Relaxed structures: amorphous SiO2/HfO2 with an oxide layer of 75% Na and 25% Al

Each slab has the added oxide between SiO2 below and HfO2 above. Learned potentials melted, quenched and relaxed it. DFT then relaxed only its middle, for up to 12 steps.

A slab (Al2Hf24Na6O102Si24), relaxed in r2SCAN:
158
Lattice="10.5 0 0 0 10.5 0 0 0 28" pbc="T T F"
O 0.076 7.246 5.168
O 2.615 6.814 5.344
O 3.907 4.44 5.748
O 7.717 6.801 5.697
O 5.443 2.107 5.835
O 1.752 9.341 5.81
O 6.523 4.466 5.885
Si 1.427 7.761 5.92
O 3.986 0.092 5.994
O 5.176 6.732 5.986
Si 9.23 7.217 6.097
Si 3.738 6.014 6.176
O 6.92 10.473 6.18
Si 5.208 3.607 6.311
O 9.103 8.836 6.283
Si 5.449 0.635 6.514
Si 6.545 5.991 6.453
Si 2.524 10.424 6.742
O 1.488 1.186 6.967
Si 8.323 10.082 6.951
O 9.539 5.99 7.141
O 9.348 0.839 7.153
O 10.342 3.313 7.181
O 1.266 7.563 7.536
Si 0.108 1.765 7.662
O 3.376 6.123 7.761
O 5.057 3.62 7.928
Si 10.142 4.735 7.962
O 5.37 0.556 8.133
O 6.45 5.825 8.104
O 2.964 9.984 8.26
O 7.96 9.428 8.377
Si 2.001 6.512 8.532
O 1.083 5.178 8.572
Si 5.653 4.68 8.991
Si 4.172 0.146 9.139
Na 2.787 3.318 9.112
O 0.224 1.696 9.267
O 9.365 4.45 9.338
O 3.537 1.387 9.927
O 6.662 3.817 9.931
Si 7.801 9.346 9.935
O 4.481 5.172 9.978
O 2.126 7.004 10.076
O 4.731 9.507 10.131
O 7.178 7.885 10.343
O 7.257 0.207 10.602
O 9.53 6.503 10.728
O 9.234 9.003 10.714
Si 0.172 1.825 10.91
Si 9.765 4.842 10.932
Si 8.534 7.59 11.249
O 1.596 1.316 11.437
O 10.179 3.25 11.369
O 3.443 3.308 11.449
Na 0.928 9.461 11.402
Si 7.039 3.791 11.515
Si 4.257 4.673 11.53
O 9.578 0.866 11.634
O 0.811 5.224 11.57
Si 1.861 6.445 11.645
Si 4.59 9.774 11.741
Si 3.23 1.696 11.804
O 8.296 4.752 11.818
Si 7.975 0.842 11.929
O 4.675 0.867 12.031
O 7.349 2.319 12.092
O 5.716 4.479 12.246
O 3.289 5.78 12.179
O 3.126 9.359 12.209
O 5.745 8.93 12.456
O 1.459 7.544 12.739
O 8.073 7.712 12.808
O 7.765 10.366 13.213
Si 7.045 8.897 13.391
O 2.912 1.812 13.452
Al 2.65 8.564 13.708
Na 10.4 3.617 13.774
Na 7.25 5.617 13.964
O 3.923 7.533 14.282
Na 3.082 5.184 14.56
O 8.702 4.325 14.902
O 6.662 8.462 14.867
O 2.142 9.75 14.897
Hf 2.481 1.534 15.326
O 1.517 3.343 15.385
O 5.218 5.32 15.432
Hf 5.181 7.297 15.739
O 3.824 2.621 16.498
O 0.921 0.852 16.575
O 7.24 6.281 16.648
Na 8.44 9.585 16.649
Hf 8.574 4.677 16.722
O 6.569 0.571 16.841
O 10.415 5.767 16.833
O 3.438 7.891 16.834
O 0.037 8.568 16.81
O 3.637 0.165 16.893
O 3.107 5.162 17.026
Hf 1.799 9.375 17.003
Hf 5.008 4.202 17.131
Hf 1.237 4.261 17.182
O 6.985 3.446 17.283
Al 5.262 10.047 17.354
O 9.918 3.213 17.512
O 5.817 8.405 17.501
Hf 0.088 1.524 18.346
Hf 10.324 7.19 18.346
Hf 3.442 1.638 18.436
Hf 6.843 1.743 18.382
Hf 3.147 6.67 18.421
O 1.782 2.81 18.507
Hf 7.106 7.073 18.469
O 8.617 8.274 18.584
O 8.689 0.841 18.732
O 5.123 5.771 18.656
O 1.685 8.07 18.654
O 5.013 2.875 18.757
O 1.725 0.237 18.874
O 5.16 0.318 18.945
O 1.496 5.553 18.914
O 8.632 5.657 18.863
O 3.389 1.528 20.544
O 6.896 1.524 20.542
O 10.399 1.529 20.545
O 3.385 6.776 20.527
O 6.895 6.77 20.524
O 10.402 6.776 20.526
O 3.397 4.247 20.738
O 6.897 4.242 20.728
O 10.397 4.246 20.737
O 3.395 9.501 20.728
O 6.897 9.496 20.721
O 10.4 9.5 20.727
Hf 1.647 0.12 21.025
Hf 5.147 0.114 21.02
Hf 8.649 0.114 21.02
Hf 1.647 5.364 21.016
Hf 5.148 5.358 21.011
Hf 8.647 5.357 21.011
Hf 3.397 2.777 22.131
Hf 6.897 2.775 22.128
Hf 10.397 2.777 22.132
Hf 3.395 8.025 22.113
Hf 6.897 8.023 22.107
Hf 10.399 8.024 22.112
O 1.646 1.481 22.507
O 5.147 1.479 22.497
O 8.647 1.477 22.5
O 8.643 3.922 22.549
O 1.646 6.731 22.491
O 5.145 6.729 22.478
O 8.648 6.727 22.479
O 1.647 9.174 22.544
O 5.149 9.17 22.539
O 8.646 9.167 22.537
O 1.647 3.926 22.55
O 5.15 3.923 22.55

A slab (Al2Hf24Na6O102Si24), relaxed in r2SCAN:
158
Lattice="10.5 0 0 0 10.5 0 0 0 28" pbc="T T F"
O 3.287 2.171 5.149
O 3.533 9.895 5.093
O 1.272 0.677 5.182
O 3.229 7.18 5.442
O 9.991 2.781 5.536
Si 2.821 0.724 5.696
O 2.45 4.68 5.66
O 5.011 3.895 5.837
O 9.232 0.253 5.885
Si 0.002 1.269 5.943
O 7.404 2.807 5.992
Si 3.462 3.5 6.056
Si 3.416 8.642 6.123
Si 2.376 6.126 6.354
Si 8.826 3.444 6.464
O 0.836 6.633 6.516
O 8.62 5.064 6.563
Si 6.089 3.212 6.84
O 1.993 8.897 6.919
O 7.237 9.408 7.011
O 4.726 8.61 7.057
Si 8.752 9.887 7.185
O 3.221 0.674 7.302
O 6.768 6.92 7.256
Si 0.744 7.982 7.446
O 9.786 8.64 7.357
O 0.48 1.343 7.503
O 5.498 1.942 7.662
O 3.233 3.182 7.655
Si 7.53 5.58 7.678
Si 6.188 8.374 7.674
O 6.457 4.384 7.891
O 3.021 6.167 7.869
O 9.069 2.975 8.006
Si 3.953 1.817 8.204
O 8.807 0.345 8.504
Si 9.789 1.639 8.563
O 1.065 7.524 8.975
O 8.181 5.578 9.223
Si 2.573 6.95 9.269
O 6.083 8.591 9.266
O 3.48 8.269 9.52
O 4.021 1.851 9.769
Na 6.064 3.082 9.786
O 10.421 1.884 9.985
Si 4.883 8.389 10.374
O 2.037 3.355 10.493
O 2.688 6.059 10.6
O 10.184 4.489 10.66
Si 8.578 4.84 10.662
O 7.959 3.296 10.809
Si 0.498 3.114 10.892
Si 3.468 2.83 11.01
O 5.109 6.883 10.987
O 4.415 4.169 11.094
O 4.702 9.645 11.346
O 6.112 1.731 11.645
Si 4.032 5.759 11.558
Na 1.932 0.04 11.832
O 8.071 5.647 11.974
O 3.46 1.726 12.16
Si 7.452 2.433 12.167
Al 4.915 0.627 12.332
O 0.53 2.364 12.293
O 8.436 1.248 12.698
O 3.844 5.883 13.102
O 7.328 3.565 13.303
Si 8.132 4.994 13.559
Si 0.873 2.098 13.844
O 9.702 4.844 13.801
O 5.043 0.228 13.951
O 1.355 0.536 13.977
Na 2.242 7.19 13.988
Si 8.771 1.063 14.303
O 1.803 3.156 14.504
O 9.933 2.169 14.632
O 9.531 10.128 14.56
O 7.403 5.637 14.849
Na 3.638 4.305 14.862
Na 5.578 7.101 15.034
O 7.444 1.294 15.151
Si 0.56 10.148 15.153
Al 6.078 0.093 15.281
O 1.369 8.778 15.299
Hf 0.385 4.556 15.433
O 1.815 5.71 15.39
O 6.632 8.982 15.571
O 0.679 0.364 16.621
O 5.766 0.656 16.908
O 3.555 3.271 17.032
O 8.687 3.41 16.983
Hf 7.785 5.378 16.975
O 9.928 5.476 16.95
O 3.527 7.415 16.96
O 3.237 0.127 17.125
O 0.916 3.417 17.055
O 8.654 7.353 17.082
Hf 2.267 8.896 17.221
O 8.43 0.097 17.311
O 6.303 3.91 17.433
Hf 7.378 8.782 17.4
Hf 2.122 1.881 17.465
Hf 7.353 1.963 17.516
Na 2.339 5.348 17.504
O 6.243 6.732 17.47
O 0.613 8.689 18.307
Hf 4.724 0.206 18.632
Hf 4.728 3.527 18.604
Hf 10.078 3.739 18.584
Hf 9.967 6.933 18.647
Hf 4.683 7.249 18.607
Hf 9.916 0.086 18.651
O 5.863 9.012 18.72
O 0.683 1.728 18.874
O 5.946 1.857 19.021
O 8.51 5.348 19.05
O 3.925 5.384 19.039
O 3.372 1.85 19.115
O 8.669 1.881 19.104
O 0.697 5.404 19.076
O 3.345 8.909 19.081
O 8.705 8.857 19.174
O 4.559 0.122 20.757
O 9.81 0.112 20.771
O 4.559 3.619 20.757
O 9.812 3.614 20.773
O 4.56 7.121 20.753
O 9.811 7.116 20.774
O 2.031 0.116 20.952
O 7.284 0.125 20.963
O 2.034 3.619 20.955
O 7.286 3.622 20.962
O 2.031 7.119 20.951
O 7.288 7.124 20.962
Hf 3.151 1.869 21.238
Hf 3.15 5.371 21.238
Hf 3.15 8.869 21.235
Hf 8.402 1.872 21.258
Hf 8.403 5.372 21.258
Hf 8.402 8.875 21.256
Hf 5.811 0.124 22.345
Hf 5.812 3.623 22.345
Hf 5.812 7.124 22.342
Hf 0.57 0.115 22.351
Hf 0.571 3.616 22.352
Hf 0.57 7.117 22.352
O 4.521 1.875 22.713
O 9.779 1.866 22.726
O 4.519 5.376 22.712
O 9.775 5.364 22.731
O 4.519 8.873 22.709
O 9.775 8.872 22.73
O 1.721 1.865 22.77
O 6.962 1.875 22.78
O 1.717 5.37 22.77
O 6.959 5.374 22.775
O 1.719 8.864 22.77
O 6.959 8.875 22.776

A slab (Al2Hf24Na6O102Si24), relaxed in r2SCAN:
158
Lattice="10.5 0 0 0 10.5 0 0 0 28" pbc="T T F"
O 6.418 1.572 5.245
O 4.098 6.416 5.246
O 6.151 4.342 5.271
O 1.29 6.825 5.29
O 8.534 3.008 5.417
O 9.166 7.465 5.39
O 7.341 9.453 5.551
O 0.769 2.7 5.816
Si 6.956 3.012 5.814
O 6.619 6.899 5.822
O 4.811 10.078 5.81
O 10.021 4.987 5.879
Si 5.498 5.743 5.878
Si 6.309 0.128 6.004
Si 10.364 6.546 6.02
Si 2.75 7.057 5.985
Si 7.791 7.989 6.104
Si 9.867 3.431 6.225
O 2.774 8.665 6.216
O 2.642 0.963 6.275
Si 3.431 10.082 6.638
Si 2.055 2.389 6.773
O 3.116 3.634 6.793
O 6.863 2.955 7.447
O 5.06 5.32 7.384
O 2.64 6.227 7.379
O 6.517 0.387 7.589
O 10.346 6.828 7.631
Si 3.524 4.917 7.737
O 8.091 8.083 7.712
O 9.66 3.035 7.8
O 3.594 10.123 8.245
O 1.585 2.335 8.331
Si 6.589 1.735 8.474
Si 9.029 7.041 8.551
O 8.13 5.674 8.725
Si 0.238 2.937 9.019
O 5.202 2.099 9.225
Na 5.652 7.196 9.196
O 3.371 4.748 9.31
O 7.579 1.085 9.631
O 0.497 4.338 9.781
Na 1.902 6.839 9.8
Si 3.344 9.592 9.771
O 3.767 8.083 9.928
O 10.002 1.928 10.016
O 9.409 7.652 9.98
O 7.7 3.412 10.161
Si 7.97 4.991 10.211
O 1.813 9.88 10.29
Si 8.482 2.027 10.582
O 4.261 0.098 10.69
Si 4.616 1.676 10.689
O 6.683 5.841 10.674
O 3.312 2.635 10.896
Si 3.295 4.251 10.881
O 9.168 5.174 11.215
Si 0.328 4.852 11.436
O 4.607 4.835 11.594
O 2.045 4.928 11.581
Si 9.716 7.668 11.624
O 0.422 6.558 11.847
Si 1.187 10.061 11.801
O 5.612 1.895 11.917
O 10.372 9.131 11.866
Si 5.89 5.692 12.095
O 0.797 1.075 12.157
O 8.703 1.806 12.174
O 0.132 3.61 12.507
Na 4.645 9.206 12.546
O 5.678 7.168 12.634
O 8.454 7.571 12.578
Si 10.235 2.078 12.883
O 2.298 9.532 12.865
O 6.707 4.733 13.115
Hf 5.665 3.086 13.512
Al 7.063 7.829 13.574
Na 1.711 6.526 13.859
O 6.549 9.484 13.958
O 4.088 3.973 14.058
O 10.08 1.719 14.426
Si 2.41 9.565 14.548
Na 8.042 0.62 14.595
O 3.922 8.986 14.735
O 1.949 0.524 15.081
O 6.281 2.201 15.098
O 1.329 8.46 15.102
O 6.795 7.296 15.217
O 1.717 4.835 15.385
Al 3.439 4.538 15.556
Hf 5.802 8.963 15.735
Na 6.276 5.309 15.956
Hf 0.463 1.292 16.316
O 4.092 6.022 16.297
O 9.647 10.104 16.488
O 4.177 3.214 16.611
O 9.631 3.169 16.604
O 6.945 10.459 16.585
O 10.076 6.609 16.814
O 4.451 10.325 16.756
Hf 5.516 1.556 16.891
Hf 0.504 4.675 16.938
Hf 0.503 8.52 16.962
O 1.512 2.72 17.322
O 1.441 10.388 17.569
O 7.501 4.99 17.755
O 7.387 8.229 17.83
O 2.186 8.025 17.876
Hf 8.361 10.086 18.095
O 6.908 1.974 18.175
O 2.066 5.098 18.16
Hf 3.586 6.532 18.155
Hf 8.502 6.633 18.212
Hf 8.469 3.215 18.255
Hf 3.15 3.3 18.345
Hf 3.245 9.902 18.267
O 9.534 1.328 18.625
O 4.143 1.422 18.666
O 4.533 8.318 18.71
O 9.772 8.505 18.691
O 4.518 4.818 18.801
O 9.836 4.816 18.773
O 3.281 3.121 20.367
O 8.531 3.121 20.37
O 3.281 6.624 20.367
O 8.531 6.622 20.369
O 3.282 10.121 20.366
O 8.532 10.12 20.369
O 0.559 3.119 20.569
O 5.81 3.121 20.565
O 0.559 6.618 20.567
O 5.81 6.62 20.564
O 0.56 10.119 20.566
O 5.81 10.121 20.563
Hf 4.698 4.871 20.85
Hf 4.697 8.37 20.849
Hf 4.699 1.372 20.851
Hf 9.949 1.367 20.854
Hf 9.947 4.868 20.855
Hf 9.947 8.368 20.854
Hf 2.035 3.118 21.954
Hf 7.284 3.119 21.954
Hf 2.035 6.617 21.954
Hf 7.284 6.62 21.954
Hf 2.036 10.117 21.953
Hf 7.283 10.12 21.953
O 3.332 1.37 22.323
O 8.581 1.369 22.327
O 3.33 4.87 22.322
O 8.58 4.871 22.328
O 3.331 8.371 22.325
O 8.58 8.371 22.329
O 0.89 1.367 22.379
O 6.139 1.371 22.376
O 0.889 4.868 22.382
O 6.139 4.872 22.378
O 0.891 8.368 22.379
O 6.139 8.371 22.376

A slab (Al2Hf24Na6O102Si24), relaxed in r2SCAN:
158
Lattice="10.5 0 0 0 10.5 0 0 0 28" pbc="T T F"
O 5.259 4.156 5.221
O 2.559 4.74 5.152
O 4.433 6.752 5.166
O 10.474 4.151 5.489
Si 4.066 5.213 5.599
O 2.59 8.597 5.598
O 5.955 1.586 5.706
O 5.133 9.379 5.661
O 7.864 3.404 5.899
O 10.284 9.016 5.877
Si 4.122 8.143 6.005
Si 6.244 3.152 6.086
Si 1.242 4.993 6.103
O 0.971 6.608 6.135
O 7.634 10.082 6.163
Si 6.064 0.06 6.32
Si 1.165 8.214 6.306
Si 9.262 3.897 6.564
Si 8.955 9.348 6.802
O 3.843 5.244 7.198
O 9.126 5.378 7.205
O 8.441 7.936 7.376
O 5.896 3.523 7.632
O 4.256 7.725 7.603
O 1.379 4.453 7.655
O 5.434 0.229 7.82
O 9.848 2.943 7.778
O 1.408 8.662 7.839
O 6.817 6.023 7.979
O 9.446 10.3 8.016
Si 8.358 6.497 8.056
Si 3.867 6.323 8.392
O 7.518 1.625 8.699
Si 6.134 4.733 8.693
Si 0.545 3.571 8.752
Si 8.649 0.55 9.219
Si 6.251 0.666 9.175
O 2.617 6.757 9.289
Si 1.613 8.042 9.318
O 4.843 5.5 9.399
O 1.239 2.416 9.619
O 10.437 4.69 9.696
O 8.568 6.518 9.66
O 7.389 10.029 9.733
O 6.975 4.175 9.943
O 0.284 7.391 9.902
O 5.275 1.157 10.319
Si 9.989 6.082 10.336
O 1.973 9.195 10.345
O 9.614 1.131 10.364
Na 6.98 7.894 10.811
Si 0.485 1.828 10.966
Si 7 4.207 11.595
O 1.252 0.698 11.789
Si 4.993 1.677 11.889
O 10.001 5.777 11.88
Si 1.817 9.683 11.893
O 5.935 3.048 12.038
O 0.345 3.083 11.978
O 8.421 3.679 12.131
O 6.837 5.758 12.063
O 3.528 2.125 12.181
Na 3.834 4.282 12.304
O 3.307 9.557 12.427
Si 9.859 4.276 12.611
O 5.572 8.157 12.599
O 5.482 0.374 12.833
O 0.81 8.886 12.872
Si 4.723 9.418 13.174
Al 6.141 6.694 13.456
O 5.12 5.331 13.836
Na 1.856 2.232 13.883
O 10.141 4.607 14.089
Si 0.371 9.137 14.467
O 9.756 10.317 14.507
O 4.489 9.238 14.761
O 6.948 7.194 14.927
O 3.357 3.707 14.964
Na 1.136 5.81 15.046
Na 5.82 0.589 15.132
Si 4.182 5.114 15.113
Na 8.4 5.328 15.116
O 10.232 7.806 15.137
Al 9.158 1.318 15.17
O 7.518 2.024 15.185
O 3.289 6.471 15.153
O 0.036 2.335 15.275
O 1.74 9.344 15.352
Hf 3.319 8.248 16.193
O 4.958 4.723 16.517
Hf 6.939 7.852 16.835
O 8.806 3.858 16.947
O 1.667 4.302 16.876
O 8.963 1.278 17.005
O 1.961 1.699 17.006
O 5.201 1.887 16.997
Hf 3.458 3.117 17.016
O 8.726 6.535 16.967
Hf 7.228 2.584 17.122
O 1.709 7.151 17.106
O 5.025 7.277 17.078
O 6.153 9.723 17.104
Hf 0.174 2.912 17.169
Hf 10.284 7.89 17.195
O 8.538 8.991 17.57
O 3.46 9.693 17.794
O 0.353 9.598 18.208
Hf 5.184 0.348 18.373
O 6.806 4.228 18.399
Hf 5.135 5.684 18.434
Hf 1.924 0.353 18.468
Hf 8.662 5.261 18.503
Hf 1.757 5.591 18.499
Hf 9.046 0.11 18.559
O 3.527 4.289 18.61
O 0.002 4.34 18.742
O 7.109 1.287 18.839
O 6.949 6.815 18.848
O 0.102 1.551 18.938
O 3.558 1.533 19.006
O 10.445 6.827 18.961
O 3.468 6.752 19.057
O 1.772 0.362 20.605
O 5.271 0.363 20.605
O 8.774 0.362 20.605
O 1.77 5.613 20.603
O 5.272 5.613 20.604
O 8.773 5.613 20.602
O 1.772 2.888 20.797
O 5.272 2.888 20.799
O 8.769 2.888 20.797
O 1.771 8.14 20.795
O 5.272 8.139 20.798
O 8.771 8.139 20.797
Hf 0.02 1.773 21.087
Hf 3.521 1.773 21.088
Hf 7.02 1.774 21.088
Hf 0.02 7.023 21.085
Hf 3.521 7.024 21.085
Hf 7.021 7.024 21.086
Hf 1.772 4.359 22.186
Hf 5.272 4.36 22.186
Hf 8.771 4.36 22.186
Hf 1.772 9.609 22.187
Hf 5.272 9.61 22.188
Hf 8.773 9.609 22.188
O 0.022 0.404 22.562
O 3.521 0.403 22.563
O 7.021 0.402 22.562
O 0.021 3.212 22.609
O 3.522 3.212 22.612
O 7.021 3.211 22.615
O 0.02 5.654 22.56
O 3.52 5.653 22.56
O 7.023 5.653 22.559
O 0.022 8.461 22.611
O 3.521 8.461 22.612
O 7.022 8.461 22.613

A slab (Al2Hf24Na6O102Si24), relaxed in r2SCAN:
158
Lattice="10.5 0 0 0 10.5 0 0 0 28" pbc="T T F"
O 8.712 0.802 5.281
O 3.571 0.845 5.448
O 0.924 1.578 5.395
O 3.072 6.178 5.436
O 9.361 3.34 5.523
O 2.744 3.464 5.536
O 8.337 8.736 5.722
O 6.132 10.405 5.679
O 0.664 5.128 5.844
Si 9.87 1.815 5.86
O 8.807 6.131 5.932
O 4.128 8.732 5.906
Si 2.43 1.911 5.965
Si 7.721 10.218 6.024
Si 2.249 4.91 6.085
Si 4.583 10.281 6.205
Si 9.651 4.77 6.266
Si 3.612 7.319 6.493
Si 8.448 7.494 6.762
O 4.711 6.505 7.371
O 9.931 1.533 7.464
O 7.008 7.413 7.456
O 2.352 7.602 7.502
O 2.51 1.845 7.592
O 7.852 10.403 7.637
O 2.392 4.998 7.71
O 4.439 0.126 7.808
O 9.295 4.494 7.839
O 9.434 7.773 8.04
O 7.606 2.42 8.133
O 6.715 4.896 8.221
Si 6.062 6.389 8.231
Si 8.604 1.15 8.317
Si 2.115 6.365 8.541
Si 3.667 1.329 8.61
Si 7.96 3.932 8.591
O 4.771 2.489 8.986
O 0.606 6.298 9.159
Si 10.019 7.462 9.502
Na 5.707 9.499 9.643
O 5.736 6.887 9.727
O 8.925 0.874 9.862
O 3.025 6.418 9.854
O 3.371 0.516 9.975
O 8.459 3.993 10.144
O 0.398 8.7 10.078
O 1.001 1.073 10.4
Si 4.757 3.224 10.444
O 5.787 4.441 10.566
O 8.888 7.238 10.626
O 3.281 3.906 10.65
Si 10.019 1.072 11.045
Si 3.017 5.432 11.145
Si 5.703 5.965 11.092
Si 2.305 0.562 11.197
O 7.007 9.064 11.268
O 5.064 2.09 11.526
Si 0.541 8.975 11.675
O 9.916 2.487 11.792
Si 8.812 3.761 11.762
Si 7.793 7.802 11.788
O 2.055 9.58 11.828
O 4.304 6.064 11.94
O 1.71 5.428 12.031
O 6.911 6.408 11.987
O 10.009 10.228 12.015
O 2.688 1.554 12.4
O 9.707 5.06 12.363
O 7.603 3.29 12.609
O 0.455 7.623 12.558
Si 4.211 2.026 12.941
Si 0.419 5.99 12.922
Na 7.008 0.104 12.973
O 8.289 8.02 13.313
Na 1.597 3.394 13.47
O 4.042 3.427 13.621
O 4.87 0.794 13.701
Na 6.464 4.223 14.082
Na 2.607 7.622 14.083
O 0.915 5.778 14.421
Al 7.217 7.791 14.691
O 6.441 6.24 14.915
O 6.077 9.188 14.863
Na 3.997 5.143 14.962
Al 4.55 10.18 15
O 2.927 9.505 15.092
O 3.005 6.925 16.229
O 8.045 7.991 16.273
O 5.156 0.55 16.481
O 0.099 0.737 16.547
O 2.533 4.065 16.463
O 7.757 4.062 16.53
O 7.726 0.74 16.61
O 2.567 0.952 16.628
O 0.035 4.112 16.628
O 5.283 4.109 16.591
O 0.407 7.799 16.553
Hf 1.492 9.632 16.598
Hf 1.323 5.855 16.723
Hf 6.524 5.825 16.879
O 5.535 7.683 17.012
Hf 6.618 9.46 17.029
Hf 6.657 2.426 17.054
Hf 1.332 2.476 17.093
Hf 9.364 7.773 17.98
O 2.845 9.303 18.035
Hf 9.225 0.66 18.099
Hf 3.858 4.16 18.12
Hf 9.161 4.243 18.082
O 8.089 6.054 18.131
Hf 3.854 7.476 18.05
Hf 3.899 0.679 18.159
O 2.649 5.819 18.396
O 8.108 9.41 18.389
O 5.282 2.351 18.531
O 8.036 2.457 18.46
O 0.045 5.979 18.451
O 0.119 9.507 18.497
O 0.014 2.417 18.606
O 2.735 2.481 18.553
O 5.231 5.786 18.559
O 5.341 9.651 18.619
O 4.142 0.694 20.231
O 9.395 0.688 20.23
O 4.143 4.181 20.222
O 9.398 4.199 20.222
O 4.149 7.67 20.228
O 9.401 7.699 20.22
O 1.421 0.69 20.436
O 6.667 0.691 20.425
O 1.42 4.192 20.423
O 6.672 4.19 20.41
O 1.428 7.693 20.42
O 6.674 7.686 20.411
Hf 0.308 2.442 20.714
Hf 5.551 2.442 20.712
Hf 0.308 5.945 20.707
Hf 5.552 5.937 20.706
Hf 0.308 9.44 20.719
Hf 5.559 9.436 20.709
Hf 2.893 0.688 21.819
Hf 8.139 0.692 21.81
Hf 2.892 4.188 21.811
Hf 8.136 4.194 21.802
Hf 2.891 7.684 21.813
Hf 8.142 7.69 21.802
O 1.741 2.443 22.244
O 4.182 2.441 22.188
O 6.989 2.447 22.235
O 9.428 2.448 22.176
O 1.738 5.942 22.24
O 4.181 5.928 22.182
O 6.987 5.941 22.231
O 9.428 5.949 22.173
O 1.743 9.434 22.25
O 4.184 9.432 22.176
O 6.992 9.438 22.234
O 9.431 9.441 22.185

A slab (Al2Hf24Na6O102Si24), relaxed in r2SCAN:
158
Lattice="10.5 0 0 0 10.5 0 0 0 28" pbc="T T F"
O 4.519 5.859 5.107
O 6.736 7.377 5.246
O 4.384 8.617 5.208
O 4.951 3.143 5.441
O 5.227 0.574 5.643
O 8.844 5.83 5.584
Si 5.155 7.275 5.63
O 8.979 3.137 5.783
O 2.621 10.382 5.896
O 0.638 4.596 6.04
Si 4.517 4.554 6.098
Si 4.161 9.939 6.115
Si 8.043 7.101 6.18
O 9.036 8.365 6.242
O 8.569 0.456 6.289
Si 9.541 4.578 6.3
O 1.422 2.11 6.351
Si 5.426 1.963 6.458
Si 8.461 1.982 6.805
O 3.075 4.313 6.791
Si 1.598 0.597 6.931
Si 1.624 3.633 6.905
O 6.899 2.22 7.024
Si 9.264 9.726 7.079
O 0.322 10.137 7.124
O 5.689 4.797 7.205
O 5.017 7.252 7.256
O 7.51 6.721 7.678
O 4.508 1.939 7.812
O 4.37 9.854 7.754
O 9.303 4.631 7.933
Si 6.006 6.187 7.977
O 9.339 2.092 8.186
O 2.257 0.732 8.41
O 1.1 3.578 8.458
O 8.564 9.489 8.546
Si 3.866 0.668 8.596
Si 10.008 3.449 8.818
Na 6.148 8.992 9.13
O 5.693 6.229 9.549
O 4.497 0.519 10.028
Si 8.751 9.921 10.191
O 9.858 3.397 10.404
O 10.339 9.547 10.442
O 8.209 0.827 10.547
O 2.606 9.348 10.805
O 7.71 5.071 10.866
O 7.738 8.776 10.928
Si 6.294 5.704 11.026
Na 7.59 2.811 11.166
Si 3.899 10.195 11.309
Si 1.069 9.068 11.381
O 0.886 7.446 11.493
O 5.259 4.637 11.745
O 5.184 9.335 11.741
O 2.927 5.745 11.814
Si 10.461 3.532 11.906
Na 9.025 6.577 11.897
O 6.264 7.005 12.025
O 1.121 2.407 12.062
O 0.443 5.054 12.089
Si 6.626 8.612 12.179
O 3.463 0.906 12.267
Si 1.504 6.244 12.399
Si 3.967 4.858 12.707
O 1.01 9.748 12.797
Si 2.471 2.031 12.875
O 3.308 3.395 13.011
O 9.248 3.394 12.982
O 7.09 8.901 13.643
O 1.597 6.593 13.952
O 4.266 5.672 14.07
O 2.05 1.243 14.268
O 8.989 5.771 14.416
Al 1.631 9.861 14.385
Si 9.206 4.052 14.513
Na 6.204 6.769 14.507
O 3.033 8.849 14.825
Na 6.191 1.8 15.092
O 0.161 3.847 15.181
O 7.881 3.508 15.252
Hf 3.104 6.838 15.306
O 4.174 2.644 15.539
O 0.311 9.824 15.495
Al 2.819 1.655 15.768
Si 8.838 6.451 15.904
Na 7.59 9.281 15.932
O 7.41 6.976 16.34
O 4.777 7.381 16.474
O 9.817 7.56 16.638
O 2.631 5.274 16.68
O 2.668 0.183 16.761
O 5.72 10.231 16.806
O 5.886 4.912 16.905
O 9.234 5.214 16.936
O 2.112 2.631 17.029
O 2.254 7.872 17.099
O 9.409 2.663 17.238
Hf 4.255 3.8 17.241
Hf 0.532 3.899 17.216
Hf 0.637 9.033 17.222
Hf 4.11 9.224 17.218
O 5.998 2.432 17.288
Hf 7.568 3.764 17.393
O 7.938 0.086 18.204
Hf 5.934 6.546 18.25
O 0.587 0.133 18.444
Hf 6.1 0.897 18.525
O 0.699 5.397 18.564
Hf 2.498 6.416 18.572
Hf 2.413 1.293 18.651
Hf 9.401 1.304 18.68
O 4.204 5.384 18.725
Hf 9.233 6.611 18.65
O 4.14 0.093 18.828
O 7.577 5.274 18.777
O 3.915 2.705 18.949
O 4.203 7.929 18.927
O 7.62 7.797 18.99
O 0.425 7.921 19.028
O 7.667 2.52 19.109
O 0.688 2.644 19.08
O 2.378 1.454 20.694
O 5.87 1.452 20.695
O 9.365 1.452 20.696
O 2.374 6.71 20.669
O 5.867 6.705 20.673
O 9.366 6.707 20.67
O 2.374 3.981 20.879
O 5.87 3.978 20.889
O 9.37 3.978 20.885
O 2.377 9.237 20.867
O 5.879 9.235 20.87
O 9.374 9.236 20.868
Hf 0.625 8.12 21.148
Hf 4.126 8.118 21.149
Hf 0.623 2.866 21.177
Hf 4.121 2.863 21.181
Hf 7.619 2.864 21.183
Hf 7.625 8.117 21.152
Hf 2.377 0.196 22.271
Hf 5.877 0.196 22.274
Hf 9.375 0.196 22.273
Hf 2.373 5.459 22.258
Hf 5.87 5.459 22.265
Hf 9.371 5.458 22.26
O 0.624 1.492 22.647
O 0.621 6.75 22.619
O 4.119 6.75 22.627
O 7.619 6.751 22.628
O 4.123 1.49 22.656
O 7.619 1.492 22.657
O 0.624 4.311 22.694
O 4.118 4.308 22.702
O 7.622 4.311 22.7
O 0.626 9.548 22.686
O 4.128 9.546 22.686
O 7.628 9.547 22.691
